Relaxed structures from a DFT study of an adlayer of atomic F on Co/Si-terminated CoSi2(110)

They can include metastable forms and reference structures, such as a clean host or a free molecule. Learned potentials proposed many of the starting structures, and made any amorphous part.

A slab (Co30F21Si60), relaxed in rev-vdW-DF2 with the first 54 atoms held:
111
Lattice="11.3475 0 0 -3.7825 10.6985 0 0 0 22.5" pbc="T T F"
Co 0 0 6
Si 6.935 0.446 6
Si 9.456 1.337 6
Co 5.043 1.783 6
Si 0.63 2.229 6
Si 3.152 3.12 6
Co -1.261 3.566 6
Si 5.674 4.012 6
Si 8.195 4.904 6
Co 3.783 5.349 6
Si -0.63 5.795 6
Si 1.891 6.687 6
Co -2.522 7.132 6
Si 4.413 7.578 6
Si 6.935 8.47 6
Co 2.522 8.915 6
Si -1.891 9.361 6
Si 0.63 10.253 6
Si 1.261 0.446 7.891
Co 8.195 0.892 7.891
Si 3.783 1.337 7.891
Si 6.304 2.229 7.891
Co 1.891 2.675 7.891
Si 8.826 3.12 7.891
Si 0 4.012 7.891
Co 6.935 4.458 7.891
Si 2.522 4.904 7.891
Si 5.043 5.795 7.891
Co 0.63 6.241 7.891
Si 7.565 6.687 7.891
Si -1.261 7.578 7.891
Co 5.674 8.024 7.891
Si 1.261 8.47 7.891
Si 3.782 9.361 7.891
Co -0.63 9.807 7.891
Si 6.304 10.253 7.891
Co 0 0 9.783
Si 6.935 0.446 9.783
Si 9.456 1.337 9.783
Co 5.043 1.783 9.783
Si 0.63 2.229 9.783
Si 3.152 3.12 9.783
Co -1.261 3.566 9.783
Si 5.674 4.012 9.783
Si 8.195 4.904 9.783
Co 3.783 5.349 9.783
Si -0.63 5.795 9.783
Si 1.891 6.687 9.783
Co -2.522 7.132 9.783
Si 4.413 7.578 9.783
Si 6.935 8.47 9.783
Co 2.522 8.915 9.783
Si -1.891 9.361 9.783
Si 0.63 10.253 9.783
Si 1.357 0.489 11.539
Si 8.736 3.076 11.542
Si 0.073 4.091 11.584
Si 2.479 4.828 11.605
Si 5.091 5.807 11.566
Si 1.219 8.457 11.568
Si 3.817 9.439 11.611
Si 6.222 10.175 11.578
Si 3.755 1.4 11.671
Si 6.334 2.165 11.673
Co 6.927 4.451 11.724
Si 7.504 6.72 11.654
Si -1.196 7.543 11.653
Co -0.62 9.811 11.725
Co 1.712 2.621 12.238
Co 0.811 6.306 12.204
Co 5.496 7.961 12.184
Co 8.377 0.949 12.257
Co -0.107 0.384 13.105
Co 10.188 3.189 13.119
Co 3.665 5.722 13.174
Co 2.632 8.553 13.186
Co -2.52 7.135 13.344
Co 5.042 1.787 13.42
Si 5.525 4.101 13.434
Si 8.354 4.795 13.399
Si -2.052 9.475 13.398
Si 0.776 10.169 13.437
Si -0.771 5.436 13.539
Si 7.073 8.832 13.528
Si 6.784 0.117 13.623
Si 3.298 3.458 13.613
Si 1.24 2.03 14.536
Si 1.243 6.88 14.516
Si 5.051 7.391 14.493
Si 8.837 1.544 14.558
F 2.551 1.246 15.017
F 7.525 2.335 15.027
F 5.795 4.321 14.986
F 8.133 4.808 14.986
F 6.438 6.723 14.994
F -0.146 7.556 14.999
F -1.841 9.474 14.986
F 0.498 9.959 14.988
F 0.203 0.848 15.063
F 9.872 2.73 15.075
F -0.703 5.201 15.137
F 4.066 6.221 15.122
F 2.224 8.059 15.132
F 6.994 9.079 15.124
F 5.037 1.792 15.202
F 3.194 3.71 15.195
F 3.097 10.574 15.208
F 1.639 5.732 15.529
F 4.65 8.555 15.487
F 9.202 0.44 15.628
F 0.874 3.145 15.595
